Relaxed structures from a DFT study of these cases:
- Hf(NO3)4 adsorbed on a full inhibitor layer of acetylacetone (enol) (bound by Hacac → C5H7O2* + ½ H2; 2.7 per nm²) on bare Cu(111)
- the reaction Hf(NO3)4 → HfN4O12* (with its ring open) at a full inhibitor layer of acetylacetone (enol) (bound by Hacac → C5H7O2* + ½ H2; 2.7 per nm²) on bare Cu(111)
- Hf(NO3)4 adsorbed on a full inhibitor layer of acetylacetone (enol) (bound by Hacac → C5H7O2* + ½ H2; 2.7 per nm²), less one molecule per cell, on bare Cu(111)
- the reaction Hf(NO3)4 → HfN4O12* (with its ring open) at a full inhibitor layer of acetylacetone (enol) (bound by Hacac → C5H7O2* + ½ H2; 2.7 per nm²), less one molecule per cell, on bare Cu(111)

They can include metastable forms and reference structures, such as a clean host or a free molecule. Learned potentials proposed many of the starting structures, and made any amorphous part.

A slab (C15Cu108H21HfN4O18), relaxed in r2SCAN+rVV10 with the first 54 atoms held:
167
Lattice="13.0813 0 0 -6.5407 11.3288 0 0 0 27.5" pbc="T T F"
Cu 2.907 0 6
Cu 7.267 0 6
Cu 11.628 0 6
Cu 0.727 1.259 6
Cu 5.087 1.259 6
Cu 9.448 1.259 6
Cu -1.454 2.518 6
Cu 2.907 2.518 6
Cu 7.267 2.518 6
Cu 0.727 3.776 6
Cu 5.087 3.776 6
Cu 9.448 3.776 6
Cu -1.454 5.035 6
Cu 2.907 5.035 6
Cu 7.267 5.035 6
Cu -3.634 6.294 6
Cu 0.727 6.294 6
Cu 5.087 6.294 6
Cu -1.454 7.553 6
Cu 2.907 7.553 6
Cu 7.267 7.553 6
Cu -3.634 8.811 6
Cu 0.727 8.811 6
Cu 5.087 8.811 6
Cu -5.814 10.07 6
Cu -1.453 10.07 6
Cu 2.907 10.07 6
Cu 1.454 0 8.055
Cu 5.814 0 8.055
Cu 10.174 0 8.055
Cu -0.727 1.259 8.055
Cu 3.634 1.259 8.055
Cu 7.994 1.259 8.055
Cu 1.454 2.518 8.055
Cu 5.814 2.518 8.055
Cu 10.174 2.518 8.055
Cu -0.727 3.776 8.055
Cu 3.634 3.776 8.055
Cu 7.994 3.776 8.055
Cu -2.907 5.035 8.055
Cu 1.454 5.035 8.055
Cu 5.814 5.035 8.055
Cu -0.727 6.294 8.055
Cu 3.634 6.294 8.055
Cu 7.994 6.294 8.055
Cu -2.907 7.553 8.055
Cu 1.454 7.553 8.055
Cu 5.814 7.553 8.055
Cu -5.087 8.811 8.055
Cu -0.727 8.811 8.055
Cu 3.634 8.811 8.055
Cu -2.907 10.07 8.055
Cu 1.454 10.07 8.055
Cu 5.814 10.07 8.055
Cu 8.722 0 10.106
Cu 2.173 1.255 10.055
Cu 6.538 1.254 10.095
Cu 10.891 1.262 10.121
Cu -0.021 2.515 10.119
Cu 4.357 2.514 10.088
Cu 8.715 2.504 10.13
Cu 6.528 3.764 10.106
Cu 10.897 3.757 10.135
Cu -0.001 5.013 10.137
Cu 4.342 5.024 10.129
Cu 8.708 5.016 10.086
Cu -2.184 6.276 10.069
Cu 2.192 6.26 10.119
Cu 6.533 6.286 10.14
Cu 0.014 7.539 10.082
Cu 4.361 7.525 10.1
Cu 8.711 7.548 10.13
Cu -2.206 8.804 10.116
Cu 2.163 8.797 10.078
Cu 6.53 8.783 10.097
Cu -4.368 10.039 10.099
Cu -0.031 10.046 10.111
Cu 4.342 10.054 10.068
Cu -2.185 11.298 10.085
Cu 6.523 11.317 10.057
Cu 2.167 3.78 10.155
Cu -1.409 7.541 12.042
Cu 2.875 0.005 12.074
Cu 0.737 1.189 12.057
Cu 5.052 1.214 12.104
Cu 2.888 2.452 12.101
Cu 5.019 3.675 12.119
Cu 9.45 3.733 12.115
Cu -1.392 5.068 12.138
Cu 7.268 5.056 12.105
Cu -3.63 6.313 12.07
Cu 0.741 6.308 12.146
Cu 2.899 7.56 12.095
Cu 0.736 8.818 12.139
Cu 5.055 8.811 12.122
Cu 2.904 10.026 12.111
Cu 7.233 10.079 12.083
Cu 0.714 11.294 12.11
Cu 5.098 11.251 12.076
Cu 9.423 1.156 12.194
Cu 7.198 2.405 12.156
Cu 11.637 2.456 12.199
Cu 0.739 3.736 12.218
Cu 5.035 6.354 12.183
Cu 7.221 7.572 12.202
Cu -3.639 8.817 12.202
Cu -1.445 10.086 12.196
Cu 2.846 5.027 12.281
O 7.917 3.614 13.624
O 5.318 4.966 13.588
O -2.893 5.09 13.604
O 10.427 1.827 13.86
O -0.144 3.025 13.925
O 8.299 8.009 13.897
O -2.388 9.378 13.876
O 3.112 4.978 14.338
O 0.691 8.996 14.483
N 4.558 4.796 14.723
O 1.029 6.842 14.761
H 3.217 10.735 14.805
H 4.559 0.504 14.915
H 1.864 1.052 14.9
C 10.87 1.208 14.905
C 0.084 2.184 14.864
C 8.016 3.688 14.909
C 10.001 5.171 14.886
H 5.996 8.967 14.935
H 2.13 2.808 15.001
N 1.322 8.077 14.962
C -5.001 8.669 14.979
C -2.83 9.899 14.966
H -2.15 7.033 15.207
H 7.003 1.871 15.265
C 1.492 1.99 15.333
C 12.155 1.378 15.417
H -1.097 5.644 15.402
C 9.945 0.213 15.526
C 8.973 4.493 15.535
O 4.747 5.905 15.517
C -4.057 9.546 15.537
H 6.045 3.311 15.569
C -2.102 6.017 15.616
O 2.452 8.247 15.572
C 6.738 8.508 15.605
H -0.948 10.616 15.648
C -1.982 10.963 15.586
H 8.978 0.68 15.723
C 7.046 2.878 15.692
H 6.47 7.451 15.664
Hf 2.773 6.146 16.041
H 12.43 0.764 16.264
H 1.536 1.894 16.419
H 3.799 11.108 16.442
O 1.207 4.666 16.52
H -4.33 10.037 16.462
H 8.941 4.558 16.614
H 6.667 8.975 16.585
H -2.339 11.27 16.567
H -2.276 6.04 16.689
H 7.294 2.834 16.75
N 0.625 5.373 17.436
O 1.12 6.546 17.562
O 3.914 7.236 17.614
O 3.497 5.144 17.876
O -0.287 4.959 18.087
N 4.107 6.188 18.333
O 4.774 6.176 19.32

A slab (C15Cu108H21HfN4O18), relaxed in r2SCAN+rVV10 with the first 54 atoms held:
167
Lattice="13.0813 0 0 -6.5407 11.3288 0 0 0 27.5" pbc="T T F"
Cu 2.907 0 6
Cu 7.267 0 6
Cu 11.628 0 6
Cu 0.727 1.259 6
Cu 5.087 1.259 6
Cu 9.448 1.259 6
Cu -1.454 2.518 6
Cu 2.907 2.518 6
Cu 7.267 2.518 6
Cu 0.727 3.776 6
Cu 5.087 3.776 6
Cu 9.448 3.776 6
Cu -1.454 5.035 6
Cu 2.907 5.035 6
Cu 7.267 5.035 6
Cu -3.634 6.294 6
Cu 0.727 6.294 6
Cu 5.087 6.294 6
Cu -1.454 7.553 6
Cu 2.907 7.553 6
Cu 7.267 7.553 6
Cu -3.634 8.811 6
Cu 0.727 8.811 6
Cu 5.087 8.811 6
Cu -5.814 10.07 6
Cu -1.453 10.07 6
Cu 2.907 10.07 6
Cu 1.454 0 8.055
Cu 5.814 0 8.055
Cu 10.174 0 8.055
Cu -0.727 1.259 8.055
Cu 3.634 1.259 8.055
Cu 7.994 1.259 8.055
Cu 1.454 2.518 8.055
Cu 5.814 2.518 8.055
Cu 10.174 2.518 8.055
Cu -0.727 3.776 8.055
Cu 3.634 3.776 8.055
Cu 7.994 3.776 8.055
Cu -2.907 5.035 8.055
Cu 1.454 5.035 8.055
Cu 5.814 5.035 8.055
Cu -0.727 6.294 8.055
Cu 3.634 6.294 8.055
Cu 7.994 6.294 8.055
Cu -2.907 7.553 8.055
Cu 1.454 7.553 8.055
Cu 5.814 7.553 8.055
Cu -5.087 8.811 8.055
Cu -0.727 8.811 8.055
Cu 3.634 8.811 8.055
Cu -2.907 10.07 8.055
Cu 1.454 10.07 8.055
Cu 5.814 10.07 8.055
Cu 2.173 1.252 10.062
Cu 6.544 1.264 10.105
Cu 10.89 1.255 10.114
Cu -0.026 2.509 10.119
Cu 4.354 2.511 10.076
Cu 8.715 2.505 10.14
Cu 2.149 3.748 10.088
Cu 10.893 3.749 10.133
Cu 6.54 3.753 10.106
Cu 0.006 5.018 10.142
Cu 4.372 5.027 10.079
Cu 8.719 5.019 10.104
Cu -2.195 6.275 10.088
Cu 2.184 6.292 10.091
Cu 6.543 6.283 10.121
Cu -0.001 7.529 10.088
Cu 4.36 7.54 10.108
Cu 8.716 7.546 10.109
Cu -2.197 8.812 10.099
Cu 2.161 8.797 10.106
Cu 6.508 8.786 10.145
Cu -4.366 10.047 10.093
Cu 4.337 10.033 10.107
Cu -0.027 10.058 10.091
Cu -2.181 11.317 10.092
Cu 2.195 11.304 10.141
Cu 6.528 11.315 10.059
Cu 2.919 4.973 12.047
Cu -1.46 7.533 12.05
Cu 2.881 0.024 12.095
Cu 7.244 -0.001 12.114
Cu 0.758 1.19 12.071
Cu 5.066 1.261 12.124
Cu 2.924 2.478 12.105
Cu 5.049 3.737 12.125
Cu 9.44 3.75 12.14
Cu 7.216 5.019 12.113
Cu -1.383 5.061 12.122
Cu 9.428 6.291 12.111
Cu 2.917 7.473 12.103
Cu 0.655 8.838 12.093
Cu -3.664 8.859 12.144
Cu 7.249 10.071 12.111
Cu 5.119 11.269 12.058
Cu 9.416 1.171 12.184
Cu 7.208 2.456 12.204
Cu 11.661 2.455 12.182
Cu 0.803 3.735 12.203
Cu 5.081 6.235 12.158
Cu 0.776 6.254 12.17
Cu 7.211 7.53 12.175
Cu 2.881 10.038 12.215
Cu -1.473 10.148 12.165
Cu 5.11 8.793 12.272
O 3.553 8.663 13.584
O -2.663 4.924 13.674
O 8.697 7.565 13.697
O 10.496 1.784 13.812
O 7.998 3.648 13.765
O -2.169 9.123 13.77
O -0.124 3.013 13.855
N 0.67 8.327 13.995
O 1.217 7.107 14.091
O 4.636 6.372 14.572
H 2.163 2.081 14.835
O 1.266 9.123 14.806
C 10.885 1.292 14.937
C 0.067 2.327 14.925
O 4.428 4.212 14.878
C 8.236 3.594 15.031
C -2.678 4.817 14.959
N 4.018 5.337 15.024
C -4.41 7.772 14.975
C -2.487 9.331 14.996
H 3.073 10.941 14.977
H 4.538 0.037 15.228
H -0.591 5.025 15.28
H 6.892 1.982 15.358
H 7.417 6.113 15.37
H 6.63 7.673 15.364
Hf 3.011 7.856 15.352
C 12.151 1.521 15.485
H -1.51 6.497 15.493
C 9.903 0.429 15.645
C 1.413 2.428 15.558
C 9.359 4.175 15.631
O 2.893 5.617 15.559
C -3.507 8.608 15.629
H -0.673 10.273 15.584
C -1.525 5.42 15.687
C 7.531 7.148 15.692
C -1.749 10.412 15.711
H 8.991 0.998 15.837
H 1.652 3.475 15.76
C 7.212 2.897 15.865
H 6.325 3.531 15.938
O 4.814 9.02 15.975
H 12.382 1.01 16.409
H 1.491 1.842 16.472
H 10.284 0.024 16.577
H 9.438 4.098 16.707
H -3.665 8.776 16.686
H -1.567 5.253 16.761
H 7.621 7.207 16.774
H -2.002 10.465 16.768
H 7.571 2.672 16.868
O 1.363 7.364 16.863
N 5.02 8.368 17.07
O 2.428 9.212 17.067
O 4.289 7.323 17.174
N 1.468 8.468 17.497
O 5.822 8.708 17.891
O 0.745 8.795 18.394

A slab (C15Cu108H21HfN4O18), relaxed in r2SCAN+rVV10 with the first 54 atoms held:
167
Lattice="13.0813 0 0 -6.5407 11.3288 0 0 0 27.5" pbc="T T F"
Cu 2.907 0 6
Cu 7.267 0 6
Cu 11.628 0 6
Cu 0.727 1.259 6
Cu 5.087 1.259 6
Cu 9.448 1.259 6
Cu -1.454 2.518 6
Cu 2.907 2.518 6
Cu 7.267 2.518 6
Cu 0.727 3.776 6
Cu 5.087 3.776 6
Cu 9.448 3.776 6
Cu -1.454 5.035 6
Cu 2.907 5.035 6
Cu 7.267 5.035 6
Cu -3.634 6.294 6
Cu 0.727 6.294 6
Cu 5.087 6.294 6
Cu -1.454 7.553 6
Cu 2.907 7.553 6
Cu 7.267 7.553 6
Cu -3.634 8.811 6
Cu 0.727 8.811 6
Cu 5.087 8.811 6
Cu -5.814 10.07 6
Cu -1.453 10.07 6
Cu 2.907 10.07 6
Cu 1.454 0 8.055
Cu 5.814 0 8.055
Cu 10.174 0 8.055
Cu -0.727 1.259 8.055
Cu 3.634 1.259 8.055
Cu 7.994 1.259 8.055
Cu 1.454 2.518 8.055
Cu 5.814 2.518 8.055
Cu 10.174 2.518 8.055
Cu -0.727 3.776 8.055
Cu 3.634 3.776 8.055
Cu 7.994 3.776 8.055
Cu -2.907 5.035 8.055
Cu 1.454 5.035 8.055
Cu 5.814 5.035 8.055
Cu -0.727 6.294 8.055
Cu 3.634 6.294 8.055
Cu 7.994 6.294 8.055
Cu -2.907 7.553 8.055
Cu 1.454 7.553 8.055
Cu 5.814 7.553 8.055
Cu -5.087 8.811 8.055
Cu -0.727 8.811 8.055
Cu 3.634 8.811 8.055
Cu -2.907 10.07 8.055
Cu 1.454 10.07 8.055
Cu 5.814 10.07 8.055
Cu 8.723 0.002 10.097
Cu 13.078 0.002 10.077
Cu 2.171 1.253 10.131
Cu 6.522 1.252 10.119
Cu 10.89 1.256 10.113
Cu -0.011 2.52 10.12
Cu 4.347 2.51 10.129
Cu 8.727 2.498 10.138
Cu 2.168 3.754 10.076
Cu 6.535 3.755 10.107
Cu -0.01 5.024 10.137
Cu 4.357 5.011 10.089
Cu 8.723 5.004 10.097
Cu -2.19 6.271 10.083
Cu 2.17 6.285 10.101
Cu 6.557 6.286 10.112
Cu -0.002 7.534 10.083
Cu 4.346 7.539 10.075
Cu 8.717 7.543 10.138
Cu -2.208 8.814 10.109
Cu 2.167 8.795 10.079
Cu 6.539 8.779 10.092
Cu -4.364 10.046 10.093
Cu -0.028 10.053 10.094
Cu 4.348 10.051 10.069
Cu -2.188 11.32 10.113
Cu 10.897 3.749 10.152
Cu 0.715 1.209 12.145
Cu 7.246 2.416 12.131
Cu 5.106 3.832 12.147
Cu 2.92 5.054 12.064
Cu 7.257 5.061 12.115
Cu -3.631 6.286 12.105
Cu 5.09 6.312 12.078
Cu -1.441 7.549 12.06
Cu 2.914 7.558 12.131
Cu 0.74 8.809 12.115
Cu 5.069 8.794 12.107
Cu 2.897 10.011 12.097
Cu 7.224 10.057 12.065
Cu 5.069 11.236 12.062
Cu -3.689 11.323 12.119
Cu 0.731 11.273 12.106
Cu 5.076 1.207 12.162
Cu 9.447 1.158 12.203
Cu 2.862 2.496 12.159
Cu 11.62 2.47 12.182
Cu 9.445 3.728 12.16
Cu 0.706 3.8 12.153
Cu -1.427 5.043 12.166
Cu 0.707 6.349 12.167
Cu 7.218 7.521 12.224
Cu -3.625 8.783 12.174
Cu -1.397 10.043 12.168
O 2.142 3.947 13.575
O 7.868 3.487 13.733
O 10.205 4.961 13.748
O -0.356 1.796 13.836
O -2.734 10.137 13.753
O 8.231 8.364 13.865
N 4.805 3.216 13.968
O 9.912 1.311 14.125
O 4.553 1.971 14.066
O 0.815 6.1 14.383
O 3.375 6.793 14.419
H 2.723 10.022 14.741
C -0.326 1.053 14.889
H -5.177 11.109 14.861
C 10.323 0.497 15.012
C 8.112 3.336 14.985
O 4.384 3.915 14.988
C 10.082 4.84 15.031
C -2.603 9.847 15.006
H 1.759 1.47 15.146
H 6.936 1.575 15.108
C -4.497 8.225 15.087
H -0.597 10.503 15.139
Hf 2.555 4.9 15.213
H 7.45 6.439 15.313
O 0.116 7.979 15.28
C 1.04 0.686 15.39
N 0.757 6.966 15.352
N 4.157 7.124 15.427
O 4.755 8.166 15.423
C 11.643 0.476 15.497
H -1.881 6.576 15.488
C 2.815 10.795 15.519
C 9.112 4.054 15.642
C -3.429 8.935 15.662
C -1.512 10.555 15.737
H 1.824 11.225 15.651
H 4.761 0.283 15.822
C 7.251 2.393 15.756
H -1.039 5.043 15.771
C -1.998 5.558 15.865
C 7.787 7.279 15.924
H 6.348 2.914 16.09
O 0.841 3.802 16.106
O 4.196 6.252 16.33
H 6.892 7.794 16.285
H 5.304 11.147 16.333
O 1.467 6.627 16.353
H 3.15 10.313 16.435
H 1.043 0.47 16.458
H 7.767 2.009 16.635
H 9.174 3.946 16.717
H -3.223 8.749 16.708
H -1.33 10.137 16.725
H 8.348 6.917 16.784
H -2.278 5.579 16.917
N 1.448 3.535 17.215
O 2.653 3.985 17.239
O 0.946 2.925 18.108

A slab (C15Cu108H21HfN4O18, net moment 0.7 μB), relaxed in r2SCAN+rVV10 with the first 54 atoms held:
167
Lattice="13.0813 0 0 -6.5407 11.3288 0 0 0 27.5" pbc="T T F"
Cu 2.907 0 6
Cu 7.267 0 6
Cu 11.628 0 6
Cu 0.727 1.259 6
Cu 5.087 1.259 6
Cu 9.448 1.259 6
Cu -1.454 2.518 6
Cu 2.907 2.518 6
Cu 7.267 2.518 6
Cu 0.727 3.776 6
Cu 5.087 3.776 6
Cu 9.448 3.776 6
Cu -1.454 5.035 6
Cu 2.907 5.035 6
Cu 7.267 5.035 6
Cu -3.634 6.294 6
Cu 0.727 6.294 6
Cu 5.087 6.294 6
Cu -1.454 7.553 6
Cu 2.907 7.553 6
Cu 7.267 7.553 6
Cu -3.634 8.811 6
Cu 0.727 8.811 6
Cu 5.087 8.811 6
Cu -5.814 10.07 6
Cu -1.453 10.07 6
Cu 2.907 10.07 6
Cu 1.454 0 8.055
Cu 5.814 0 8.055
Cu 10.174 0 8.055
Cu -0.727 1.259 8.055
Cu 3.634 1.259 8.055
Cu 7.994 1.259 8.055
Cu 1.454 2.518 8.055
Cu 5.814 2.518 8.055
Cu 10.174 2.518 8.055
Cu -0.727 3.776 8.055
Cu 3.634 3.776 8.055
Cu 7.994 3.776 8.055
Cu -2.907 5.035 8.055
Cu 1.454 5.035 8.055
Cu 5.814 5.035 8.055
Cu -0.727 6.294 8.055
Cu 3.634 6.294 8.055
Cu 7.994 6.294 8.055
Cu -2.907 7.553 8.055
Cu 1.454 7.553 8.055
Cu 5.814 7.553 8.055
Cu -5.087 8.811 8.055
Cu -0.727 8.811 8.055
Cu 3.634 8.811 8.055
Cu -2.907 10.07 8.055
Cu 1.454 10.07 8.055
Cu 5.814 10.07 8.055
Cu -0.002 0.004 10.076
Cu 8.721 0.003 10.094
Cu 2.174 1.259 10.143
Cu 6.518 1.252 10.119
Cu 10.888 1.256 10.111
Cu -0.013 2.52 10.118
Cu 4.345 2.511 10.132
Cu 8.724 2.499 10.135
Cu 2.174 3.744 10.087
Cu 6.534 3.758 10.105
Cu -0.009 5.023 10.133
Cu 4.358 5.013 10.083
Cu 8.723 5.004 10.096
Cu -2.188 6.271 10.083
Cu 2.17 6.284 10.1
Cu 6.56 6.285 10.112
Cu -0.001 7.533 10.083
Cu 4.344 7.54 10.077
Cu 8.718 7.542 10.138
Cu -2.209 8.813 10.108
Cu 2.167 8.794 10.081
Cu 6.537 8.779 10.092
Cu -4.365 10.046 10.091
Cu -0.029 10.052 10.092
Cu 4.348 10.05 10.07
Cu -2.189 11.32 10.109
Cu 10.897 3.749 10.151
Cu 0.709 1.212 12.146
Cu 7.239 2.417 12.128
Cu 0.707 3.794 12.144
Cu 5.117 3.845 12.142
Cu 2.926 5.057 12.056
Cu 7.263 5.068 12.122
Cu -3.627 6.286 12.105
Cu 5.094 6.316 12.071
Cu -1.441 7.55 12.06
Cu 2.914 7.563 12.139
Cu 0.738 8.811 12.114
Cu 5.068 8.8 12.115
Cu 2.893 10.016 12.092
Cu 7.22 10.058 12.064
Cu 5.066 11.239 12.059
Cu -3.698 11.309 12.114
Cu 0.726 11.276 12.104
Cu 5.076 1.208 12.164
Cu 9.441 1.164 12.195
Cu 2.876 2.478 12.225
Cu 11.619 2.468 12.184
Cu 9.453 3.732 12.156
Cu -1.425 5.041 12.165
Cu 0.703 6.351 12.167
Cu 7.218 7.525 12.221
Cu -3.628 8.777 12.175
Cu -1.398 10.044 12.162
O 2.113 3.997 13.547
O 7.867 3.531 13.692
O -2.751 10.133 13.733
O -0.355 1.807 13.843
O -2.866 4.97 13.756
O 4.345 1.972 13.947
N 4.767 3.22 13.949
O 8.223 8.358 13.869
O 9.906 1.345 14.115
O 0.786 6.11 14.38
O 3.339 6.814 14.362
H 2.654 10.048 14.686
C -0.335 1.023 14.867
H -5.204 11.054 14.871
C 10.305 0.493 14.973
H 6.852 1.645 15.035
C 8.074 3.377 14.953
O 4.321 3.898 15.006
C 10.074 4.84 15.036
C -2.62 9.864 14.991
H 1.754 1.418 15.131
C -4.508 8.238 15.094
H -0.61 10.5 15.134
Hf 2.558 4.916 15.206
N 0.736 6.984 15.341
N 4.149 7.171 15.34
O 0.087 7.993 15.266
O 4.755 8.207 15.287
C 11.628 0.417 15.438
C 1.023 0.647 15.38
H 7.421 6.466 15.35
H -1.871 6.55 15.545
C 2.77 10.812 15.47
C 9.073 4.078 15.629
H 1.792 11.27 15.608
H 4.748 0.331 15.725
C 7.181 2.447 15.699
C -3.439 8.955 15.658
C -1.536 10.595 15.708
H -1.041 5.003 15.774
C -1.996 5.521 15.889
C 7.767 7.313 15.946
H 6.286 2.987 16.024
O 0.898 3.765 16.108
H 5.283 11.049 16.243
O 4.205 6.327 16.266
O 1.458 6.662 16.336
H 6.877 7.842 16.298
H 3.094 10.311 16.381
H 1.015 0.448 16.452
H 7.676 2.04 16.579
H 9.114 3.966 16.704
H -3.235 8.787 16.708
H -1.38 10.228 16.72
H 8.324 6.96 16.813
H -2.272 5.512 16.942
N 1.482 3.593 17.252
O 2.65 4.119 17.295
O 0.98 2.997 18.156
